Relaxed point defects in MgAlInO4 (P4122)

Each is one defect in a periodic cell, named by the atoms that it adds and removes. Nearby atoms may have rearranged, and its site needn't be the most stable one. Unless it was free, the lattice is the bulk crystal's, which may come from another functional.

One O vacancy (Al16In16Mg16O63), relaxed in r2SCAN:
111
Lattice="6.0111 6.0111 -8.3785 6.0111 -6.0111 -8.3785 -6.0111 -6.0111 -8.3785" pbc="T T T"
O 4.429 -6.26 -20.962
In 4.474 -4.507 -19.927
O 2.879 -7.627 -19.013
Mg 1.533 -5.994 -18.881
Al 1.525 -3.018 -18.881
Al 7.525 -3.009 -18.854
O 6.246 -1.597 -18.876
Al 1.549 -9.019 -18.834
O 6.23 -4.405 -18.844
O 2.868 -4.404 -18.658
In 4.512 -1.505 -17.799
O 1.658 -9.168 -16.906
O 1.604 -3.148 -16.944
O 7.611 -3.146 -16.941
O 1.598 -5.763 -16.79
Al 3.003 -4.483 -16.762
Mg 6.008 -4.485 -16.765
Mg 0.018 -10.501 -16.738
O 4.405 -5.782 -16.722
O 4.407 -3.147 -16.569
In 1.447 -7.491 -15.737
In 1.494 -1.523 -15.705
In 7.517 -1.492 -15.706
O 3.145 -4.402 -14.842
O -0.221 -10.42 -14.679
Mg 4.479 -5.979 -14.651
O -0.24 -4.409 -14.687
O 5.781 -4.413 -14.684
Al 4.494 -3.019 -14.654
O -0.256 -7.616 -14.641
O -0.241 -1.602 -14.642
O 5.78 -1.625 -14.631
Mg 4.465 -0.071 -14.64
Mg 10.469 0.013 -14.647
O 3.094 -7.564 -14.487
O 3.145 -1.62 -14.476
O 9.158 -1.612 -14.484
In 7.223 1.485 -13.8
In 1.498 -4.504 -13.619
In 1.517 1.505 -13.613
O -1.598 -8.865 -12.752
O -1.605 -2.86 -12.755
O 4.418 -2.87 -12.739
Mg -0.014 -7.539 -12.572
O -1.618 -6.253 -12.599
O 4.406 -6.243 -12.586
Mg 0.002 -1.527 -12.572
Al 3.012 -1.535 -12.56
Mg 6.044 -1.519 -12.556
Al 9.011 -1.499 -12.568
O 1.616 -0.237 -12.553
O 4.412 -0.245 -12.589
Al 2.988 -7.509 -12.549
O 1.593 -6.238 -12.54
O 7.642 -0.222 -12.54
O 1.606 -8.866 -12.394
O 1.612 -2.862 -12.391
O 7.63 -2.877 -12.366
O 7.625 3.121 -12.395
In -1.506 -4.511 -11.553
In 4.535 -4.508 -11.5
In 4.516 1.509 -11.536
O 2.864 -7.617 -10.655
O 2.867 -1.603 -10.656
O -3.141 -7.613 -10.647
Mg -4.466 -6.019 -10.463
Mg 1.54 -6.011 -10.485
O 0.241 -4.407 -10.481
Al 1.541 -3.004 -10.484
O 0.243 -1.611 -10.496
O 6.263 -1.613 -10.47
Mg 1.522 0.004 -10.479
O 6.248 4.411 -10.492
O 6.276 -4.413 -10.423
O 6.232 1.609 -10.441
O -3.104 -4.415 -10.258
O 2.876 -4.403 -10.291
O 2.863 1.607 -10.303
In -1.488 -1.505 -9.42
In 4.508 -1.504 -9.424
In 4.508 4.506 -9.422
O 1.604 -3.15 -8.572
Mg 0.037 -4.49 -8.471
O -4.358 -5.774 -8.363
O 1.613 -5.783 -8.431
O 4.422 -5.778 -8.353
Al -2.964 -4.499 -8.359
Al 3.019 -4.489 -8.357
O 1.596 0.227 -8.404
O 4.402 0.236 -8.358
Al 3 1.523 -8.383
Mg 6.004 1.534 -8.386
O -1.538 -5.772 -8.299
O 4.418 -3.15 -8.198
O 4.399 2.862 -8.198
O -1.529 -3.161 -8.138
In 1.494 -1.517 -7.328
O 3.132 -4.406 -6.456
O 3.143 1.605 -6.47
O -2.763 -4.398 -6.416
Al 4.454 -3.024 -6.277
Al -1.645 -2.868 -6.28
O -0.264 -1.61 -6.263
Mg 4.468 -0.003 -6.287
Al 4.48 3.009 -6.286
O 3.136 -1.599 -6.11
In 1.509 1.504 -5.232
O -1.624 -2.85 -4.393
Al 2.985 -1.556 -4.197
Mg 0.015 -1.543 -4.183
O 1.598 -0.236 -4.162
